Relaxed structures from a DFT study of a Si dangling bond (backed by three O) near the interface of SiO2 on the polar faces of 4H-SiC

They can include metastable forms and reference structures, such as a clean host or a free molecule. Learned potentials proposed many of the starting structures, and made any amorphous part.

A reaction's end (C91ClH9O63Si120), relaxed in r2SCAN:
284
Lattice="11.0972 0 0 -0.4268 11.089 0 -0.8096 0.6209 25.9901" pbc="T T T"
C 4.054 4.625 0.514
C 4.93 1.627 0.644
C 3.165 7.619 0.633
C 7.958 1.037 0.734
C 0.971 5.295 0.725
C 6.152 6.859 0.715
C 8.276 9.031 0.713
C 10.85 0.109 0.761
C 1.884 2.376 0.757
C 10.011 3.048 0.779
C 7.03 3.884 0.781
C 9.181 6.062 0.813
C 0.18 8.286 0.802
C 5.302 9.81 0.783
C 2.315 10.554 0.756
Si 3.623 2.89 1.235
Si 2.751 5.847 1.174
Si 6.593 2.17 1.347
Si 5.735 5.125 1.297
Si 4.874 8.08 1.336
Si 1.892 8.813 1.343
Si 7.03 10.319 1.274
Si 1.458 0.656 1.376
Si 0.603 3.574 1.379
Si 8.735 4.313 1.389
Si -0.228 6.581 1.431
Si 7.851 7.319 1.351
Si 9.982 9.498 1.379
Si 4.032 11.037 1.359
Si 9.631 1.361 1.491
C 2.749 5.839 3.127
C 6.592 2.146 3.234
C 3.618 2.893 3.162
C 5.726 5.106 3.197
C 7.875 7.315 3.234
C 4.875 8.069 3.219
C 1.902 8.802 3.232
C 7.031 10.309 3.192
C 4.032 11.032 3.239
C 1.467 0.665 3.257
C 9.6 1.385 3.326
C 0.617 3.605 3.258
C 8.734 4.352 3.261
C -0.222 6.568 3.285
C 9.999 9.519 3.259
Si 5.307 3.383 3.841
Si 2.339 4.122 3.819
Si 4.447 6.337 3.823
Si 1.495 7.069 3.85
Si 6.59 8.567 3.835
Si 6.168 0.426 3.86
Si 3.182 1.174 3.855
Si 0.208 1.892 3.916
Si 8.296 2.629 3.887
Si 10.444 4.841 3.888
Si 7.436 5.591 3.853
Si 9.581 7.801 3.886
Si 3.604 9.304 3.864
Si 0.617 10.023 3.879
Si 8.724 10.748 3.896
C 5.311 3.378 5.742
C 2.341 4.123 5.731
C 7.441 5.594 5.744
C 4.452 6.341 5.727
C 1.491 7.072 5.746
C 6.589 8.563 5.735
C 6.167 0.415 5.753
C 3.182 1.17 5.757
C 0.199 1.895 5.791
C 8.295 2.63 5.768
C 10.441 4.848 5.767
C 9.584 7.806 5.769
C 3.605 9.302 5.759
C 0.62 10.028 5.773
C 8.722 10.753 5.777
Si 1.479 0.667 6.402
Si 9.577 1.394 6.385
Si 6.584 2.136 6.376
Si 3.611 2.891 6.384
Si 0.638 3.627 6.379
Si 8.726 4.36 6.371
Si 5.728 5.109 6.359
Si 2.76 5.843 6.38
Si -0.218 6.577 6.371
Si 7.863 7.326 6.362
Si 4.883 8.066 6.37
Si 1.905 8.797 6.389
Si 10.009 9.53 6.398
Si 7.013 10.276 6.394
Si 4.034 11.025 6.389
C 8.73 4.359 8.248
C 5.725 5.113 8.243
C -0.214 6.583 8.247
C 7.861 7.334 8.238
C 1.477 0.672 8.291
C 9.576 1.393 8.257
C 6.58 2.128 8.259
C 3.611 2.887 8.284
C 0.642 3.629 8.258
C 2.757 5.843 8.279
C 4.885 8.066 8.265
C 1.905 8.798 8.279
C 10.009 9.537 8.282
C 7.013 10.281 8.286
C 4.032 11.022 8.286
Si 6.992 3.86 8.837
Si 9.161 6.116 8.829
Si 7.873 0.919 8.915
Si 4.881 1.654 8.937
Si 1.907 2.403 8.924
Si 10.037 3.109 8.852
Si 4.032 4.61 8.917
Si 1.051 5.348 8.911
Si 6.162 6.833 8.889
Si 3.187 7.568 8.917
Si 0.196 8.303 8.903
Si 8.295 9.048 8.905
Si 5.307 9.786 8.921
Si 2.329 10.525 8.916
Si -0.666 11.268 8.909
C 10.049 3.099 10.714
C 6.984 3.853 10.687
C 9.16 6.123 10.678
C 7.877 0.925 10.825
C 1.904 2.412 10.831
C 4.035 4.613 10.824
C 1.049 5.346 10.821
C 6.164 6.834 10.786
C 3.19 7.572 10.823
C 0.191 8.299 10.794
C 8.293 9.048 10.8
C 5.307 9.788 10.826
C 2.324 10.528 10.805
C -0.67 11.278 10.801
C 4.878 1.654 10.865
Si 8.73 4.358 11.107
Si 1.469 0.678 11.414
Si 6.604 2.168 11.447
Si 5.769 5.096 11.389
Si -0.26 6.564 11.402
Si 7.879 7.303 11.393
Si 1.894 8.803 11.423
Si 10.011 9.547 11.402
Si 7.018 10.283 11.444
Si 9.585 1.429 11.456
Si 3.597 2.904 11.498
Si 0.601 3.625 11.46
Si 2.761 5.847 11.456
Si 4.9 8.065 11.465
Si 4.018 11.002 11.479
C 8.737 4.344 12.832
C 1.473 0.681 13.272
C 5.812 5.084 13.269
C -0.287 6.538 13.305
C 7.898 7.275 13.291
C 1.875 8.801 13.299
C 10.014 9.563 13.272
C 7.017 10.285 13.335
C 9.581 1.458 13.435
C 6.618 2.182 13.375
C 0.562 3.63 13.417
C 2.78 5.864 13.362
C 4.917 8.062 13.408
C 4.016 10.986 13.4
C 3.578 2.923 13.46
Si 7.633 5.442 13.805
Si 8.351 2.883 13.886
Si 10.192 4.797 13.861
Si 4.551 6.305 13.917
Si 1.418 7.078 13.903
Si 9.594 7.82 13.855
Si 0.615 10.05 13.895
Si 8.727 10.784 13.936
Si 6.164 0.437 13.959
Si 3.16 1.152 13.967
Si 0.222 1.878 14.001
Si 5.343 3.412 13.951
Si 2.245 4.2 14.047
Si 6.661 8.531 13.973
Si 3.554 9.224 14.034
C 8.713 4.41 15.157
H 1.259 7.151 15.35
O 4.792 6.17 15.545
O 9.54 7.955 15.485
O 0.669 10.219 15.543
O 6.039 0.477 15.572
O 2.954 1.037 15.601
O 5.498 3.611 15.585
O 6.995 8.57 15.606
O 8.733 10.533 15.57
O 0.424 1.666 15.664
O 1.998 4.488 15.666
O 3.327 8.963 15.653
Si 8.493 9.021 16.139
Si 1.529 0.553 16.231
H 8.691 4.45 16.243
Si 5.19 4.912 16.494
Si 6.229 0.75 17.136
H 10.379 1.753 17.092
Si 2.41 5.149 17.097
O 2.458 6.764 17.091
Si 3.086 8.263 17.112
O 7.425 1.82 17.317
O 3.893 4.579 17.401
O 6.311 5.27 17.598
O 8.795 8.971 17.702
O 4.877 1.375 17.794
O 4.553 8.198 17.774
O 6.164 10.395 17.786
O 1.218 11.512 17.833
O 9.994 1.535 17.953
O 2.096 9.115 18.071
O 1.508 4.618 18.331
Si 8.588 2.162 18.389
O 8.713 3.783 18.535
Si 5.606 9.099 18.588
O 8.954 6.489 18.704
Si 8.404 8.003 18.93
Si 1.476 10.331 18.945
O 6.792 8.084 19.003
Si 4.547 2.214 19.148
O 2.992 2.636 19.249
Si 5.876 5.017 19.174
O 5.535 3.454 19.341
Si 8.693 5.09 19.489
Si 1.882 3.73 19.649
H 4.788 5.878 19.6
O 0.061 10.014 19.649
O 8.143 1.452 19.777
O 4.872 9.689 19.88
O 7.193 5.257 20.11
O 0.516 3.034 20.179
O 2.494 10.681 20.178
O 9.043 8.589 20.28
O 4.909 1.238 20.375
O 9.765 4.881 20.672
Si 4.049 10.806 20.669
Si 10.091 9.694 20.82
O 2.443 4.657 20.884
Si 8.664 1.167 21.277
Si -0.523 3.615 21.296
O 9.252 10.989 21.308
H 6.358 6.51 21.505
O 9.524 2.476 21.72
Cl 5.442 7.386 21.733
O 1.06 6.704 21.758
O -0.232 9.027 22.078
O 7.349 0.931 22.213
Si 1.662 5.255 22.182
O 4.534 10.636 22.208
O 0.412 4.227 22.493
Si 0.197 7.639 22.761
Si 5.621 11.505 23.063
O 9.969 6.791 23.202
O 2.538 5.513 23.519
O 5.209 1.546 23.827
O 8.838 4.455 24.092
O 1.14 7.915 24.054
O 4.102 3.689 24.221
O 9.765 2.028 24.315
O 3.936 8.169 24.295
O 6.703 8.229 24.348
O 2.39 10.108 24.337
O 8.709 10.373 24.34
O 6.16 10.632 24.298
O -0.001 11.23 24.332
O 2.616 1.576 24.366
O 5.089 5.961 24.382
Si 9.602 5.868 24.472
Si 3.675 5.163 24.626
Si 4.072 2.193 24.749
Si 5.325 7.501 24.837
Si 2.44 8.554 24.777
Si 7.32 9.67 24.855
Si 1.498 11.31 24.904
Si 9.634 11.623 24.889
Si 8.797 3.118 25.043
O 7.442 2.138 25.322
O -0.081 5.653 25.283
O 8.565 6.752 25.357
H 0.995 3.008 25.652
H 6.252 4.493 25.677
H -0.649 8.862 25.697
H 4.462 10.44 25.68

A reaction's end (C91ClH9O63Si120), relaxed in r2SCAN:
284
Lattice="11.0972 0 0 -0.4268 11.089 0 -0.8096 0.6209 25.9901" pbc="T T T"
C 4.057 4.627 0.506
C 4.928 1.627 0.643
C 3.166 7.621 0.621
C 7.956 1.037 0.729
C 0.968 5.298 0.723
C 6.153 6.858 0.694
C 8.272 9.022 0.695
C 10.846 0.107 0.756
C 1.881 2.377 0.754
C 10.009 3.046 0.777
C 7.029 3.885 0.771
C 9.179 6.063 0.81
C 0.179 8.284 0.796
C 5.299 9.811 0.777
C 2.312 10.556 0.752
Si 3.621 2.892 1.231
Si 2.75 5.848 1.166
Si 6.591 2.17 1.342
Si 5.734 5.125 1.29
Si 7.849 7.316 1.346
Si 4.873 8.08 1.327
Si 1.891 8.814 1.336
Si 7.029 10.316 1.263
Si 1.454 0.657 1.373
Si 0.601 3.574 1.376
Si 8.733 4.313 1.383
Si -0.229 6.581 1.43
Si 9.979 9.495 1.37
Si 4.029 11.037 1.357
Si 9.629 1.361 1.487
C 2.748 5.84 3.121
C 6.591 2.148 3.23
C 3.616 2.894 3.159
C 5.725 5.108 3.191
C 7.872 7.316 3.229
C 4.875 8.068 3.212
C 1.902 8.802 3.226
C 7.031 10.308 3.185
C 4.031 11.032 3.236
C 1.465 0.665 3.254
C 9.598 1.385 3.323
C 0.615 3.606 3.256
C 8.732 4.353 3.257
C -0.224 6.569 3.284
C 9.997 9.518 3.253
Si 5.307 3.384 3.838
Si 2.337 4.122 3.816
Si 4.446 6.338 3.819
Si 1.494 7.069 3.847
Si 6.588 8.568 3.832
Si 6.168 0.426 3.856
Si 3.181 1.175 3.852
Si 0.207 1.892 3.914
Si 8.295 2.629 3.885
Si 10.442 4.841 3.886
Si 7.435 5.591 3.85
Si 9.579 7.801 3.883
Si 3.603 9.303 3.86
Si 0.616 10.023 3.874
Si 8.723 10.748 3.892
C 6.168 0.416 5.75
C 5.311 3.379 5.74
C 2.341 4.124 5.73
C 7.44 5.594 5.743
C 4.452 6.341 5.725
C 1.491 7.072 5.744
C 6.588 8.564 5.733
C 3.182 1.171 5.756
C 0.198 1.896 5.79
C 8.295 2.63 5.766
C 10.441 4.848 5.766
C 9.582 7.806 5.767
C 3.605 9.302 5.756
C 0.619 10.028 5.77
C 8.722 10.753 5.774
Si 1.479 0.667 6.401
Si 9.577 1.394 6.384
Si 6.584 2.137 6.376
Si 3.611 2.892 6.384
Si 0.638 3.627 6.379
Si 8.726 4.36 6.371
Si 5.728 5.11 6.359
Si 2.761 5.843 6.38
Si -0.218 6.577 6.37
Si 7.863 7.326 6.361
Si 4.883 8.066 6.369
Si 1.906 8.797 6.387
Si 10.008 9.531 6.396
Si 7.013 10.277 6.393
Si 4.035 11.025 6.388
C 8.73 4.359 8.249
C 5.725 5.113 8.245
C -0.214 6.583 8.247
C 7.861 7.334 8.238
C 1.478 0.672 8.291
C 9.576 1.393 8.258
C 6.58 2.129 8.26
C 3.612 2.888 8.285
C 0.643 3.63 8.259
C 2.758 5.843 8.28
C 4.886 8.065 8.266
C 1.906 8.798 8.279
C 10.01 9.537 8.281
C 7.013 10.282 8.286
C 4.034 11.023 8.286
Si 6.992 3.861 8.841
Si 9.161 6.117 8.83
Si 7.873 0.92 8.917
Si 4.882 1.655 8.941
Si 1.909 2.404 8.927
Si 10.038 3.109 8.853
Si 4.033 4.611 8.921
Si 1.052 5.348 8.913
Si 6.163 6.833 8.892
Si 3.188 7.567 8.919
Si 0.197 8.303 8.902
Si 8.295 9.048 8.905
Si 5.308 9.786 8.923
Si 2.33 10.525 8.916
Si -0.665 11.269 8.909
C 10.05 3.1 10.715
C 6.984 3.853 10.693
C 9.161 6.123 10.68
C 7.877 0.927 10.829
C 1.908 2.413 10.835
C 4.037 4.613 10.831
C 1.052 5.346 10.824
C 6.166 6.833 10.79
C 3.193 7.571 10.827
C 0.192 8.299 10.792
C 8.294 9.049 10.801
C 5.309 9.787 10.829
C 2.326 10.528 10.805
C -0.668 11.279 10.801
C 4.879 1.655 10.872
Si 8.731 4.359 11.111
Si 1.472 0.679 11.415
Si 5.77 5.097 11.4
Si -0.257 6.565 11.404
Si 7.881 7.304 11.397
Si 1.895 8.802 11.422
Si 10.013 9.547 11.401
Si 7.019 10.283 11.447
Si 9.587 1.431 11.457
Si 6.605 2.169 11.457
Si 3.601 2.906 11.509
Si 0.603 3.626 11.463
Si 2.764 5.847 11.465
Si 4.902 8.063 11.472
Si 4.021 11.002 11.483
C 8.738 4.345 12.835
C 1.477 0.682 13.273
C 5.815 5.086 13.283
C -0.284 6.538 13.307
C 7.901 7.277 13.295
C 1.875 8.8 13.295
C 10.016 9.564 13.27
C 7.02 10.285 13.338
C 9.585 1.459 13.436
C 6.62 2.182 13.391
C 0.564 3.63 13.418
C 2.782 5.864 13.374
C 4.92 8.059 13.419
C 4.019 10.985 13.405
C 3.584 2.927 13.479
Si 7.637 5.444 13.811
Si 8.356 2.885 13.892
Si 10.195 4.798 13.863
Si 4.553 6.303 13.94
Si 1.42 7.079 13.909
Si 9.598 7.82 13.854
Si 0.617 10.049 13.892
Si 8.73 10.785 13.935
Si 6.167 0.434 13.971
Si 3.164 1.151 13.971
Si 0.227 1.878 14.001
Si 5.351 3.419 13.979
Si 6.665 8.534 13.98
Si 3.552 9.22 14.034
Si 2.242 4.202 14.061
C 8.72 4.414 15.16
H 1.26 7.155 15.357
O 9.549 7.956 15.485
O 0.668 10.215 15.54
O 6.045 0.452 15.587
O 2.962 1.027 15.604
O 5.531 3.634 15.613
O 4.788 6.163 15.573
O 7.004 8.577 15.613
O 3.3 8.942 15.645
O 8.743 10.536 15.569
O 0.434 1.663 15.664
O 1.967 4.492 15.677
Si 8.506 9.025 16.139
Si 1.535 0.545 16.23
H 8.702 4.453 16.246
Si 5.169 4.911 16.542
Si 6.231 0.773 17.145
H 10.399 1.715 17.082
Si 2.388 5.125 17.122
O 2.469 6.742 17.119
Si 3.088 8.249 17.111
O 7.447 1.825 17.297
O 3.861 4.527 17.406
O 6.231 5.308 17.699
O 4.572 8.244 17.73
O 8.811 8.98 17.701
O 4.893 1.462 17.764
O 1.232 11.5 17.83
O 10.008 1.49 17.939
O 6.132 10.441 17.86
O 2.091 9.094 18.07
Si 8.616 2.151 18.367
O 1.49 4.575 18.355
O 8.771 3.774 18.484
Si 5.611 9.095 18.608
O 8.976 6.488 18.672
Si 8.424 7.999 18.922
Si 1.484 10.319 18.94
O 6.816 8.094 18.999
Si 4.542 2.215 19.16
O 2.976 2.585 19.28
Si 5.923 5.022 19.291
O 5.468 3.494 19.433
Si 8.757 5.076 19.448
O 0.069 10.019 19.648
Si 1.848 3.665 19.669
O 8.147 1.461 19.758
O 4.884 9.583 19.952
O 7.289 5.199 20.12
Cl 4.586 6.272 20.141
O 0.492 2.945 20.199
O 2.514 10.656 20.165
O 4.956 1.175 20.317
O 9.065 8.575 20.274
O 9.839 4.867 20.62
Si 4.065 10.761 20.666
Si -1 9.693 20.814
O 2.369 4.563 20.933
Si 8.646 1.157 21.262
Si -0.537 3.579 21.299
O 9.247 10.988 21.292
O 9.473 2.478 21.727
O 1.041 6.669 21.766
O -0.22 9.026 22.07
O 7.332 0.896 22.191
Si 1.61 5.21 22.209
O 4.513 10.639 22.219
H 6.749 4.015 22.328
O 0.358 4.191 22.526
H 6.165 3.687 22.648
Si 0.193 7.633 22.755
Si 5.611 11.501 23.062
O 9.957 6.804 23.203
O 2.496 5.477 23.536
O 5.201 1.546 23.824
O 1.143 7.915 24.043
O 8.832 4.464 24.1
O 4.118 3.693 24.229
O 9.756 2.029 24.311
O 5.06 5.989 24.308
O 3.934 8.188 24.264
O 6.673 8.238 24.275
O 2.381 10.117 24.33
O 8.704 10.371 24.327
O 6.156 10.644 24.306
O -0.008 11.236 24.327
O 2.609 1.587 24.366
Si 9.587 5.88 24.47
Si 3.669 5.165 24.613
Si 4.069 2.195 24.75
Si 5.314 7.51 24.815
Si 2.439 8.562 24.762
Si 7.313 9.662 24.832
Si 1.491 11.318 24.9
Si 9.625 11.623 24.881
Si 8.79 3.121 25.039
O 7.435 2.142 25.319
O -0.096 5.667 25.282
O 8.546 6.767 25.352
H 0.991 3.01 25.648
H 6.25 4.494 25.666
H -0.65 8.858 25.691
H 4.456 10.443 25.675
